Relaxed structures from a DFT study of an interstitial O2 molecule in amorphous In-Ga oxide (In:Ga = 1:1)

They can include metastable forms and reference structures, such as a clean host or a free molecule. Learned potentials proposed many of the starting structures, and made any amorphous part.

A periodic cell (Ga36In36O110, net moment 2 μB), relaxed in r2SCAN:
182
Lattice="13.2311 0 0 0 13.2311 0 0 0 13.2311" pbc="T T T"
O 8.227 9.689 0.017
In 3.055 0.694 0.071
Ga 0.88 3.396 0.073
O 6.695 3.899 0.174
O 6.892 6.762 0.236
In 11.26 1.071 0.301
O 9.114 4.956 0.361
In 4.873 10.562 0.419
O 4.322 8.541 0.809
In 11.004 4.268 0.859
O 12.513 5.599 0.917
O 10.054 7.46 0.891
O 1.851 4.593 1.036
O 12.762 2.572 1.05
O 9.32 11.831 1.113
Ga 0.252 9.157 1.21
O 4.665 5.666 1.305
O 1.834 7.579 1.304
Ga 7.633 5.147 1.406
O 6.305 11.613 1.438
O 12.266 13.047 1.543
In 5.98 2.497 1.604
O 11.841 10.092 1.642
O 1.978 0.723 1.859
O 9.789 1.358 1.912
In 5.647 7.405 2.007
In 7.924 10.376 2.008
Ga 3.396 4.603 2.053
O 1.567 9.996 2.209
O 4.055 2.916 2.303
Ga 3.006 8.816 2.276
In 0.735 6.015 2.385
O 4.216 0.054 2.54
Ga 9.36 12.909 2.602
O 4.03 10.414 2.657
Ga 12.093 11.573 2.745
In 2.457 11.898 2.659
In 0.122 1.158 2.783
O 7.182 3.865 2.77
O 7.262 6.364 2.816
O 12.909 7.965 2.757
Ga 11.069 8.731 2.824
O 10.401 4.099 2.866
Ga 5.957 12.716 2.9
O 9.337 9.31 3.001
O 6.686 1.214 3.119
O 6.641 8.983 3.21
Ga 3.268 1.539 3.28
Ga 10.303 2.367 3.394
O 2.479 5.31 3.479
O 10.358 7.017 3.477
O 7.901 12.107 3.505
O 4.031 7.841 3.607
O 0.443 12.198 3.559
O 10.665 12.293 3.767
O 1.611 2.185 3.988
Ga 11.005 5.432 4.042
O 12.835 5.355 4.035
In 8.452 7.732 4.082
O 11.876 1.781 4.183
Ga 6.679 5.005 4.179
O 11.839 9.882 4.219
In 5.097 9.814 4.379
Ga 0.057 8.625 4.48
O 5.502 11.96 4.624
O 9.224 1.565 4.665
O 4.88 5.074 4.704
Ga 3.42 6.359 4.678
Ga 7.387 1.814 4.775
O 2.654 12.38 4.796
O 1.521 7.21 4.941
O 4.221 1.57 4.977
O 1.213 9.824 5.218
O 7.718 6.108 5.288
Ga 1.03 11.648 5.383
In 10.915 0.312 5.487
O 6.885 3.466 5.511
Ga 4.196 13.007 5.538
In 7.478 11.958 5.587
Ga 1.411 2.763 5.682
O 10.563 4.782 5.697
Ga 0.173 6.028 5.667
O 12.292 7.673 5.795
O 9.288 8.722 5.835
In 10.781 10.23 5.918
In 4.724 3.388 6.012
O 12.601 12.305 6.049
O 3.95 9.731 6.114
O 6.934 0.655 6.155
O 6.788 10.084 6.227
O 0.175 4.016 6.314
O 9.503 11.942 6.442
In 8.612 4.74 6.517
O 3.571 6.813 6.534
In 2.286 8.531 6.493
O 2.737 3.576 6.711
O 1.427 1.355 6.956
In 11.476 3.343 6.983
Ga 8.048 8.927 7.118
O 11.718 1.273 7.238
O 9.424 2.985 7.315
O 4.474 12.814 7.341
Ga 0.058 0.188 7.41
O 1.487 11.605 7.369
O 0.454 6.424 7.478
Ga 12.553 7.974 7.648
In 5.221 9.409 7.647
O 11.915 9.887 7.644
O 6.685 7.989 7.881
O 4.681 2.473 8
O 1.027 8.919 8.137
In 6.078 0.789 8.156
Ga 2.805 2.08 8.16
In 0.889 4.612 8.343
O 8.681 5.795 8.264
Ga 3.893 6.327 8.298
Ga 9.014 11.751 8.302
O 5.46 5.323 8.459
O 8.841 9.873 8.472
O 7.3 12.284 8.55
Ga 0.211 10.759 8.591
In 3.105 12.008 8.704
O 12.086 4.211 8.835
O 7.08 2.538 8.931
O 3.837 8.129 8.949
Ga 8.905 2.637 9.001
O 11.293 7.614 8.953
O 13.074 12.592 9.055
O 2.633 5.382 9.2
O 4.84 10.575 9.336
O 10.46 11.682 9.347
O 2.628 0.665 9.41
Ga 5.764 3.756 9.415
In 7.07 6.56 9.373
O 1.688 2.944 9.466
In 10.639 9.537 9.573
O 9.495 1.012 9.655
In 10.147 6.043 9.71
In 11.424 0.117 10.059
In 1.725 8.667 10.093
O 1.984 10.879 10.087
O 9.607 3.835 10.21
O 12.82 9.725 10.188
O 5.53 0.303 10.289
In 6.378 11.644 10.413
O 8.703 7.486 10.492
Ga 4.723 9.005 10.601
Ga 1.335 1.325 10.669
O 6.917 4.821 10.746
O 12.691 1.626 10.77
O 4.75 3.136 10.838
In 11.785 3.552 10.837
O 5.866 7.551 10.889
In 2.683 4.149 10.963
Ga 8.774 0.486 11.295
O 1.338 7.064 11.302
O 11.219 5.553 11.399
Ga 5.707 1.658 11.528
O 8.121 12.017 11.474
O 3.188 9.03 11.602
O 0.442 4.336 11.738
O 10.589 10.148 11.694
O 7.602 1.795 11.809
O 5.825 10.108 11.768
O 3.706 5.642 11.902
Ga 1.901 11.401 11.912
O 1.546 13.202 11.914
In 8.461 3.754 11.994
Ga 12.369 9.829 12.006
O 10.426 13.158 12.01
In 7.541 8.213 12.059
O 2.158 2.426 12.245
In 12.886 6.376 12.234
In 5.638 5.424 12.379
O 10.577 2.851 12.569
Ga 9.321 11.12 12.639
In 2.899 7.297 12.779
O 0.585 10.554 12.846
O 10.032 7.589 12.925
O 12.597 8.294 13.008
O 5.054 1.346 13.213
O 3.281 11.756 13.164

A periodic cell (Ga36In36O110, net moment 2 μB), relaxed in HSE06:
182
Lattice="13.2311 0 0 0 13.2311 0 0 0 13.2311" pbc="T T T"
O 8.197 9.662 0.007
In 3.053 0.7 0.066
Ga 0.884 3.406 0.07
O 6.688 3.872 0.183
O 6.858 6.732 0.238
In 11.274 1.095 0.295
O 9.098 4.939 0.371
In 4.851 10.565 0.422
O 4.325 8.536 0.812
In 11 4.288 0.859
O 12.519 5.598 0.903
O 10.078 7.449 0.874
O 12.78 2.565 1.042
O 1.839 4.57 1.08
O 9.302 11.797 1.095
Ga 0.235 9.162 1.218
O 4.682 5.626 1.34
O 1.841 7.558 1.298
Ga 7.61 5.136 1.409
O 6.289 11.578 1.458
O 12.277 13.062 1.524
In 5.968 2.491 1.621
O 11.842 10.092 1.671
O 1.996 0.712 1.856
O 9.787 1.337 1.891
In 5.624 7.384 2.019
In 7.912 10.355 2.004
Ga 3.387 4.593 2.079
O 1.58 9.994 2.163
O 4.056 2.909 2.328
Ga 2.998 8.802 2.266
In 0.734 6.015 2.385
O 4.217 0.038 2.56
Ga 9.361 12.887 2.571
O 4.013 10.402 2.66
Ga 12.108 11.598 2.718
In 2.458 11.888 2.662
In 0.141 1.162 2.757
O 7.168 3.862 2.77
O 7.246 6.356 2.817
O 12.913 7.974 2.768
O 10.425 4.083 2.86
Ga 11.066 8.739 2.854
Ga 5.957 12.706 2.901
O 9.316 9.275 2.98
O 6.688 1.203 3.117
O 6.625 8.968 3.213
Ga 3.273 1.522 3.287
Ga 10.306 2.346 3.37
O 2.475 5.322 3.493
O 10.358 7.01 3.481
O 7.909 12.096 3.492
O 0.457 12.186 3.542
O 4.018 7.83 3.601
O 10.673 12.292 3.73
O 1.618 2.159 3.996
Ga 11.007 5.424 4.039
O 12.834 5.377 4.036
O 11.881 1.751 4.132
In 8.446 7.705 4.067
Ga 6.672 4.982 4.188
O 11.813 9.86 4.253
In 5.086 9.808 4.358
Ga 0.044 8.617 4.5
O 5.511 11.942 4.623
O 9.235 1.561 4.654
O 4.88 5.068 4.729
Ga 3.419 6.358 4.694
Ga 7.399 1.8 4.777
O 2.663 12.364 4.797
O 4.226 1.551 4.981
O 1.508 7.211 4.972
O 1.215 9.82 5.202
O 7.73 6.08 5.273
In 10.938 0.289 5.44
Ga 1.043 11.642 5.384
O 6.876 3.444 5.504
Ga 4.206 12.99 5.539
In 7.491 11.948 5.564
Ga 1.417 2.752 5.683
O 10.574 4.785 5.698
Ga 0.164 6.028 5.678
O 12.287 7.675 5.819
O 9.248 8.692 5.827
In 10.746 10.163 5.939
In 4.729 3.362 6.001
O 12.645 12.337 6.035
O 3.975 9.69 6.098
O 6.953 0.632 6.153
O 0.184 4.006 6.306
O 6.798 10.111 6.263
O 9.511 11.912 6.42
In 8.637 4.776 6.534
O 3.547 6.813 6.545
In 2.285 8.546 6.489
O 2.752 3.549 6.705
O 1.424 1.358 6.966
In 11.476 3.35 6.982
Ga 8.036 8.934 7.128
O 11.696 1.286 7.169
O 9.427 3.036 7.34
O 4.477 12.819 7.344
Ga 0.028 0.231 7.394
O 1.52 11.545 7.373
O 0.395 6.385 7.496
In 5.221 9.418 7.648
O 11.921 9.893 7.635
Ga 12.55 7.958 7.67
O 6.679 8.006 7.898
O 4.696 2.47 7.993
O 1.023 8.89 8.135
In 6.09 0.791 8.154
Ga 2.821 2.079 8.156
In 0.895 4.592 8.339
O 8.664 5.815 8.285
Ga 3.876 6.343 8.31
Ga 9.017 11.753 8.28
O 8.883 9.876 8.448
O 5.439 5.34 8.501
Ga 0.213 10.769 8.562
O 7.324 12.31 8.583
In 3.099 12.019 8.701
O 12.124 4.136 8.831
O 7.083 2.546 8.938
O 3.826 8.15 8.946
Ga 8.907 2.665 9.018
O 11.263 7.646 8.963
O 13.059 12.603 9.013
O 2.614 5.396 9.206
O 4.859 10.588 9.325
O 10.455 11.716 9.338
O 2.628 0.668 9.399
Ga 5.766 3.759 9.422
In 7.04 6.567 9.387
O 1.724 2.951 9.468
In 10.675 9.589 9.555
O 9.524 1.054 9.673
In 10.107 6.093 9.742
In 11.437 0.13 10.066
In 1.738 8.694 10.083
O 2.006 10.891 10.099
O 9.599 3.867 10.23
O 12.829 9.758 10.173
O 5.545 0.322 10.294
In 6.379 11.673 10.425
O 8.652 7.454 10.528
Ga 4.723 9.051 10.599
Ga 1.349 1.346 10.666
O 12.706 1.641 10.746
O 4.756 3.144 10.847
In 11.792 3.569 10.834
O 6.897 4.83 10.771
O 5.855 7.6 10.881
In 2.683 4.163 10.962
Ga 8.795 0.494 11.293
O 1.331 7.11 11.303
O 11.259 5.578 11.353
Ga 5.716 1.668 11.539
O 8.134 12.029 11.476
O 3.191 9.039 11.596
O 0.455 4.352 11.741
O 10.592 10.156 11.68
O 7.615 1.8 11.807
O 5.791 10.168 11.772
O 3.688 5.637 11.946
Ga 1.896 11.419 11.916
O 1.573 13.223 11.903
In 8.451 3.76 11.997
Ga 12.373 9.839 11.994
O 10.452 13.2 12.003
In 7.505 8.178 12.079
O 2.162 2.443 12.244
In 12.899 6.388 12.231
In 5.612 5.376 12.408
O 10.609 2.884 12.574
Ga 9.292 11.082 12.628
In 2.89 7.324 12.762
O 0.565 10.587 12.832
O 10.03 7.568 12.925
O 12.608 8.309 13.001
O 5.045 1.353 13.217
O 3.275 11.765 13.169

A periodic cell (Ga36In36O110, charge -1, net moment 1 μB), relaxed in r2SCAN:
182
Lattice="13.2311 0 0 0 13.2311 0 0 0 13.2311" pbc="T T T"
O 8.243 9.646 0.045
In 3.046 0.711 0.092
Ga 0.877 3.415 0.092
O 3.193 11.769 0.072
O 6.659 3.93 0.171
In 11.28 1.105 0.311
O 6.861 6.753 0.278
O 9.087 5.051 0.351
In 4.835 10.595 0.473
In 10.959 4.338 0.853
O 4.269 8.578 0.862
O 1.856 4.614 1.041
O 12.536 5.576 0.956
O 12.774 2.582 1.064
O 9.321 11.83 1.105
O 4.545 5.759 1.248
Ga 0.268 9.135 1.249
O 1.792 7.607 1.339
Ga 7.593 5.149 1.393
O 6.298 11.631 1.459
O 12.327 13.069 1.514
In 5.988 2.478 1.582
O 11.887 10.113 1.696
O 1.996 0.776 1.888
O 9.794 1.359 1.902
In 5.602 7.432 2.009
In 7.914 10.385 2.001
Ga 3.389 4.618 2.065
O 4.075 2.941 2.306
Ga 2.991 8.84 2.341
O 1.559 10.008 2.272
In 0.731 6.033 2.428
O 4.225 0.074 2.559
Ga 9.363 12.907 2.586
O 4.034 10.429 2.722
Ga 12.123 11.62 2.731
In 2.465 11.916 2.668
In 0.134 1.186 2.796
O 7.183 3.844 2.756
O 7.164 6.329 2.81
O 12.913 7.98 2.827
Ga 11.083 8.74 2.828
O 9.329 9.209 2.829
O 10.403 4.084 2.858
Ga 5.96 12.718 2.921
O 6.703 1.208 3.103
O 6.631 8.984 3.187
Ga 3.277 1.565 3.291
O 10.367 6.945 3.292
Ga 10.312 2.356 3.39
O 2.474 5.319 3.497
O 7.92 12.096 3.509
O 0.464 12.221 3.572
O 4.017 7.847 3.65
O 10.705 12.346 3.717
In 8.449 7.646 3.922
O 1.623 2.211 4.014
Ga 11.008 5.422 4.023
O 12.839 5.362 4.075
O 11.888 1.798 4.195
Ga 6.656 4.962 4.178
O 11.76 9.863 4.301
In 5.133 9.814 4.423
Ga 0.023 8.669 4.544
O 5.519 11.969 4.646
O 9.231 1.584 4.664
O 4.863 5.063 4.709
Ga 3.408 6.359 4.713
Ga 7.398 1.815 4.759
O 2.674 12.388 4.816
O 4.226 1.586 4.982
O 1.518 7.22 4.991
O 7.74 6.052 5.229
O 1.222 9.84 5.256
Ga 1.061 11.668 5.419
In 10.951 0.292 5.482
O 6.869 3.45 5.507
O 9.246 8.545 5.623
In 7.501 11.968 5.594
Ga 4.214 13.024 5.553
Ga 1.427 2.767 5.714
O 10.581 4.791 5.69
Ga 0.158 6.052 5.703
O 12.285 7.694 5.862
In 4.724 3.389 6.033
O 6.922 0.665 6.13
In 10.708 10.059 6.055
O 12.682 12.376 6.063
O 4.018 9.717 6.177
O 6.815 10.061 6.198
O 0.178 4.005 6.348
O 9.551 12.04 6.349
In 8.624 4.737 6.498
In 2.331 8.556 6.512
O 3.578 6.806 6.562
O 2.745 3.591 6.737
O 1.455 1.358 6.99
In 11.477 3.345 6.987
Ga 8.079 8.824 6.958
O 11.725 1.284 7.272
O 9.43 2.988 7.309
O 1.553 11.588 7.424
O 4.474 12.864 7.356
Ga 0.07 0.214 7.453
O 0.436 6.408 7.515
Ga 12.62 7.994 7.72
In 5.306 9.384 7.717
O 12.074 9.906 7.675
O 9.339 9.874 7.824
O 6.779 7.933 7.85
O 4.686 2.469 8.014
In 6.118 0.776 8.145
Ga 2.823 2.06 8.194
O 8.737 5.812 8.226
O 1.127 8.878 8.206
Ga 9.048 11.74 8.18
Ga 3.913 6.326 8.328
In 0.896 4.601 8.36
O 5.471 5.305 8.452
O 7.341 12.265 8.458
Ga 0.308 10.762 8.658
In 3.167 11.991 8.752
O 7.085 2.541 8.899
O 12.055 4.259 8.856
Ga 8.907 2.628 8.994
O 11.304 7.638 8.983
O 3.953 8.107 8.994
O 13.069 12.589 9.082
O 2.626 5.398 9.219
O 4.816 10.604 9.337
Ga 5.73 3.717 9.397
In 7.117 6.499 9.388
O 10.379 11.69 9.372
O 2.641 0.652 9.454
O 1.688 2.936 9.476
In 10.266 5.946 9.647
In 10.703 9.598 9.558
O 7.522 9.871 9.613
O 9.479 1.013 9.665
In 11.402 0.116 10.057
O 1.989 10.881 10.149
O 9.626 3.816 10.199
In 1.78 8.651 10.163
O 12.849 9.707 10.24
O 5.595 0.303 10.267
O 8.512 9.444 10.386
In 6.423 11.627 10.433
Ga 1.334 1.312 10.691
O 6.86 4.752 10.723
O 8.734 6.949 10.732
Ga 4.804 9.018 10.676
O 12.696 1.629 10.76
O 4.709 3.09 10.817
In 11.807 3.541 10.872
O 5.985 7.582 10.931
In 2.678 4.144 10.978
Ga 8.783 0.533 11.337
O 11.242 5.52 11.439
O 1.322 7.097 11.41
Ga 5.722 1.657 11.517
O 3.239 8.963 11.631
O 8.092 12.102 11.589
O 0.47 4.343 11.745
O 10.64 10.224 11.728
O 7.607 1.859 11.814
O 3.719 5.672 11.835
O 5.7 10.235 11.845
O 10.456 0.001 12.004
In 8.461 3.836 11.964
Ga 1.881 11.399 11.973
O 1.519 13.195 11.951
In 7.73 8.088 12.116
Ga 12.365 9.781 12.06
O 2.152 2.421 12.264
In 5.641 5.468 12.341
In 12.864 6.392 12.286
O 10.567 2.893 12.598
Ga 9.29 11.091 12.64
In 2.924 7.256 12.86
O 0.631 10.435 12.878
O 12.455 8.267 13.114
O 5.057 1.333 13.201

A periodic cell (Ga36In36O110, charge -1, net moment 1 μB), relaxed in HSE06:
182
Lattice="13.2311 0 0 0 13.2311 0 0 0 13.2311" pbc="T T T"
O 8.2 9.628 0.03
In 3.045 0.711 0.087
Ga 0.888 3.422 0.091
O 3.19 11.773 0.075
O 6.662 3.896 0.183
In 11.294 1.136 0.311
O 6.831 6.725 0.276
O 9.068 5.042 0.357
In 4.818 10.595 0.481
In 10.949 4.378 0.85
O 12.542 5.583 0.941
O 4.277 8.561 0.858
O 12.806 2.565 1.057
O 1.848 4.59 1.087
O 9.305 11.789 1.095
Ga 0.256 9.139 1.249
O 4.61 5.685 1.311
O 1.801 7.587 1.326
Ga 7.571 5.141 1.4
O 6.287 11.595 1.48
O 12.332 13.083 1.495
In 5.974 2.475 1.603
O 11.89 10.108 1.718
O 2.012 0.757 1.885
O 9.792 1.334 1.885
In 5.591 7.41 2.023
In 7.906 10.358 2
Ga 3.386 4.603 2.094
O 1.574 9.999 2.231
O 4.072 2.925 2.332
Ga 2.988 8.82 2.328
In 0.733 6.028 2.426
O 4.224 0.052 2.576
Ga 9.367 12.88 2.561
O 4.022 10.411 2.719
Ga 12.137 11.641 2.696
In 2.467 11.901 2.668
In 0.153 1.188 2.77
O 7.169 3.844 2.759
O 10.43 4.069 2.849
O 7.168 6.327 2.816
O 12.919 7.98 2.827
Ga 11.079 8.735 2.843
O 9.313 9.146 2.772
Ga 5.96 12.708 2.921
O 6.703 1.197 3.103
O 6.618 8.971 3.194
Ga 3.278 1.541 3.297
O 10.378 6.933 3.324
Ga 10.314 2.336 3.363
O 2.473 5.328 3.511
O 7.929 12.081 3.5
O 4.008 7.833 3.639
O 0.475 12.206 3.552
O 10.711 12.33 3.69
In 8.457 7.623 3.923
O 1.625 2.182 4.022
Ga 11.021 5.402 4.028
O 11.889 1.763 4.143
O 12.848 5.369 4.077
Ga 6.656 4.946 4.189
O 11.727 9.82 4.324
In 5.125 9.812 4.404
Ga 0.003 8.648 4.558
O 5.524 11.954 4.641
O 9.239 1.583 4.651
O 4.868 5.058 4.732
Ga 3.413 6.356 4.723
Ga 7.407 1.804 4.76
O 2.68 12.363 4.816
O 4.226 1.562 4.986
O 1.508 7.217 5.012
O 7.758 6.024 5.223
O 1.206 9.829 5.244
In 10.962 0.276 5.441
Ga 1.064 11.655 5.412
O 6.859 3.429 5.501
O 9.198 8.571 5.615
In 7.509 11.964 5.573
Ga 4.218 13.003 5.553
Ga 1.427 2.756 5.715
O 10.595 4.783 5.696
Ga 0.158 6.044 5.715
O 12.28 7.674 5.879
In 4.728 3.36 6.016
O 12.701 12.386 6.046
O 6.935 0.647 6.128
In 10.687 10.04 6.063
O 4.028 9.673 6.153
O 6.806 10.096 6.23
O 0.189 3.999 6.35
O 9.553 12.032 6.334
In 8.651 4.768 6.519
In 2.32 8.559 6.502
O 3.557 6.803 6.569
O 2.76 3.56 6.727
O 1.446 1.36 6.997
In 11.481 3.351 6.998
Ga 8.057 8.856 6.969
O 11.713 1.295 7.199
O 9.435 3.03 7.337
Ga 0.044 0.24 7.432
O 1.567 11.547 7.423
O 4.476 12.865 7.358
O 0.402 6.382 7.533
Ga 12.607 7.979 7.732
In 5.286 9.385 7.713
O 12.065 9.899 7.661
O 9.336 9.887 7.826
O 6.773 7.963 7.875
O 4.699 2.473 8.009
In 6.123 0.784 8.144
Ga 2.833 2.063 8.185
O 1.113 8.86 8.192
Ga 9.053 11.758 8.17
O 8.719 5.827 8.25
Ga 3.899 6.337 8.334
In 0.897 4.591 8.367
O 5.458 5.33 8.496
O 7.365 12.309 8.498
Ga 0.292 10.768 8.631
In 3.155 12.001 8.745
O 7.088 2.551 8.909
O 12.085 4.206 8.86
Ga 8.908 2.648 9.013
O 11.278 7.657 8.991
O 3.923 8.122 8.986
O 13.05 12.598 9.044
O 2.619 5.402 9.228
O 4.83 10.614 9.323
O 2.639 0.656 9.437
Ga 5.734 3.727 9.405
In 7.094 6.515 9.408
O 10.385 11.711 9.36
O 1.718 2.945 9.477
In 10.713 9.627 9.549
O 7.563 9.914 9.642
O 9.511 1.045 9.678
In 10.229 5.985 9.681
In 11.415 0.121 10.071
In 1.806 8.675 10.129
O 2 10.891 10.15
O 9.621 3.839 10.221
O 12.842 9.739 10.219
O 5.601 0.328 10.271
O 8.521 9.46 10.387
In 6.426 11.666 10.44
Ga 1.349 1.33 10.685
O 12.712 1.642 10.736
Ga 4.812 9.076 10.675
O 4.714 3.104 10.826
O 6.833 4.767 10.756
O 8.699 6.923 10.763
In 11.817 3.556 10.874
O 5.988 7.652 10.916
In 2.685 4.152 10.978
Ga 8.803 0.544 11.337
O 11.28 5.544 11.407
O 1.313 7.147 11.389
Ga 5.73 1.67 11.528
O 3.242 8.986 11.614
O 8.111 12.115 11.588
O 10.641 10.231 11.725
O 7.62 1.867 11.806
O 0.487 4.359 11.752
O 5.658 10.316 11.842
O 3.693 5.661 11.908
O 1.553 13.209 11.934
O 10.481 0.048 12.002
In 8.445 3.851 11.964
Ga 12.37 9.791 12.041
Ga 1.882 11.409 11.972
In 7.715 8.051 12.132
O 2.159 2.432 12.261
In 12.882 6.405 12.28
In 5.608 5.411 12.392
O 10.606 2.931 12.611
Ga 9.263 11.055 12.632
In 2.902 7.306 12.822
O 0.616 10.463 12.865
O 12.474 8.28 13.097
O 5.048 1.344 13.206

A periodic cell (Ga36In36O110, charge -2), relaxed in r2SCAN:
182
Lattice="13.2311 0 0 0 13.2311 0 0 0 13.2311" pbc="T T T"
In 3.085 0.584 0.09
Ga 0.89 3.378 0.087
O 6.673 3.849 0.122
O 6.967 6.585 0.112
In 11.258 1.155 0.346
O 9.101 4.97 0.327
In 5.117 10.473 0.329
O 6.881 9.172 0.643
O 4.206 8.568 0.782
In 10.966 4.347 0.879
O 12.547 5.563 0.923
O 1.885 4.593 1.006
O 12.81 2.559 1.104
O 9.247 11.771 1.102
Ga 0.347 9.094 1.175
Ga 7.578 5.164 1.331
O 4.672 5.79 1.251
O 1.794 7.593 1.3
O 6.321 11.765 1.436
In 5.984 2.489 1.578
O 11.96 10.111 1.633
O 12.225 13.068 1.562
In 5.821 7.602 1.79
O 1.981 0.677 1.856
O 9.749 1.333 1.917
Ga 3.454 4.672 1.995
In 7.852 10.396 2.041
O 1.596 10.008 2.249
O 4.065 2.958 2.279
Ga 3.049 8.845 2.282
In 0.761 6.014 2.38
O 4.207 0.092 2.587
O 9.346 9.16 2.643
Ga 9.356 12.867 2.597
O 7.151 3.903 2.727
Ga 11.109 8.721 2.719
O 4.093 10.439 2.684
In 2.499 11.884 2.74
In 0.135 1.148 2.781
O 7.234 6.407 2.754
O 12.92 7.95 2.765
Ga 12.122 11.567 2.751
O 10.382 4.1 2.876
Ga 5.948 12.742 2.936
O 6.685 1.238 3.124
Ga 3.277 1.592 3.268
Ga 10.285 2.364 3.374
O 2.513 5.323 3.44
O 10.375 6.99 3.369
O 6.712 9.012 3.413
O 4.043 7.885 3.61
O 7.925 12.096 3.566
O 0.443 12.208 3.597
O 10.67 12.269 3.769
O 1.612 2.165 3.996
O 12.846 5.32 4.006
Ga 11.015 5.445 4.034
In 8.476 7.756 3.992
O 11.863 1.779 4.147
Ga 6.663 5.066 4.12
O 11.789 9.854 4.202
In 5.098 9.815 4.423
Ga 0.025 8.619 4.478
Ga 3.443 6.399 4.629
O 9.211 1.592 4.656
O 4.885 5.096 4.709
O 5.503 12.002 4.661
Ga 7.378 1.845 4.771
O 2.647 12.366 4.847
O 1.525 7.211 4.916
O 4.204 1.62 4.982
O 7.768 6.114 5.221
O 1.153 9.808 5.275
Ga 1.018 11.64 5.434
In 10.899 0.347 5.467
O 6.877 3.499 5.488
Ga 4.19 13.051 5.537
Ga 0.206 5.998 5.627
Ga 1.413 2.704 5.705
O 10.577 4.835 5.702
O 9.28 8.858 5.694
In 7.483 11.986 5.67
O 12.294 7.613 5.771
In 10.8 10.347 5.924
In 4.718 3.43 6.041
O 6.923 0.696 6.149
O 3.923 9.721 6.139
O 12.563 12.279 6.08
O 6.753 10.112 6.221
O 0.177 3.985 6.274
In 8.597 4.727 6.472
O 3.549 6.779 6.508
In 2.275 8.505 6.514
O 9.553 12.083 6.503
O 2.708 3.553 6.737
O 1.409 1.301 6.994
In 11.479 3.381 6.974
Ga 8.084 9.017 7.042
O 11.733 1.322 7.158
O 9.439 2.963 7.225
O 4.41 12.892 7.343
O 0.494 6.376 7.439
O 1.489 11.551 7.38
Ga 13.199 0.196 7.462
Ga 12.577 7.912 7.612
In 5.252 9.362 7.623
O 11.945 9.856 7.615
O 6.802 8.014 7.871
O 4.644 2.451 8.004
In 6.071 0.772 8.141
Ga 2.797 1.999 8.204
O 1.033 8.848 8.2
In 0.942 4.556 8.295
O 8.669 5.667 8.28
Ga 3.9 6.282 8.262
O 8.94 10.01 8.301
O 5.465 5.268 8.37
Ga 9.106 12.019 8.415
O 7.256 12.195 8.41
Ga 0.232 10.702 8.587
In 3.113 11.945 8.696
O 7.067 2.548 8.788
O 12.152 4.14 8.838
O 11.261 7.523 8.834
Ga 8.896 2.512 8.877
O 3.99 8.064 8.868
O 13.022 12.512 9.051
O 2.65 5.348 9.193
O 9.223 0.734 9.329
In 7.05 6.518 9.342
O 4.784 10.583 9.253
Ga 5.757 3.715 9.371
In 10.618 9.462 9.426
O 2.619 0.593 9.475
O 1.668 2.882 9.482
O 10.404 11.595 9.61
In 10.118 6.014 9.711
O 1.953 10.851 10.082
O 9.65 3.584 10.174
O 12.752 9.688 10.209
O 5.586 0.281 10.259
In 1.533 8.708 10.267
In 6.413 11.587 10.295
O 8.621 7.321 10.515
Ga 4.741 8.881 10.51
In 11.701 12.855 10.615
O 6.91 4.729 10.668
Ga 1.353 1.24 10.761
O 4.704 3.108 10.783
In 11.807 3.451 10.822
O 12.701 1.475 10.907
O 5.847 7.417 10.914
In 2.639 4.104 10.96
Ga 8.602 0.532 11.069
O 11.19 5.476 11.361
O 1.282 7.016 11.375
Ga 5.657 1.653 11.502
O 3.227 8.917 11.509
O 10.45 9.065 11.509
O 5.94 10.003 11.545
O 8.087 12.057 11.481
O 7.531 1.864 11.676
O 0.424 4.278 11.743
In 8.474 3.758 11.947
O 3.662 5.569 11.916
Ga 2.015 11.275 11.941
O 10.15 0.274 12.042
O 1.522 13.058 11.99
In 7.57 8.243 12.092
Ga 12.272 9.79 12.083
O 9.305 9.648 12.206
O 11.516 11.457 12.209
O 2.149 2.339 12.26
In 5.631 5.399 12.274
In 12.789 6.382 12.251
Ga 9.655 11.548 12.548
O 10.639 2.928 12.619
O 0.857 10.088 12.698
In 2.912 7.256 12.802
O 3.498 11.689 13.023
O 12.42 8.242 13.129
O 5.036 1.337 13.195
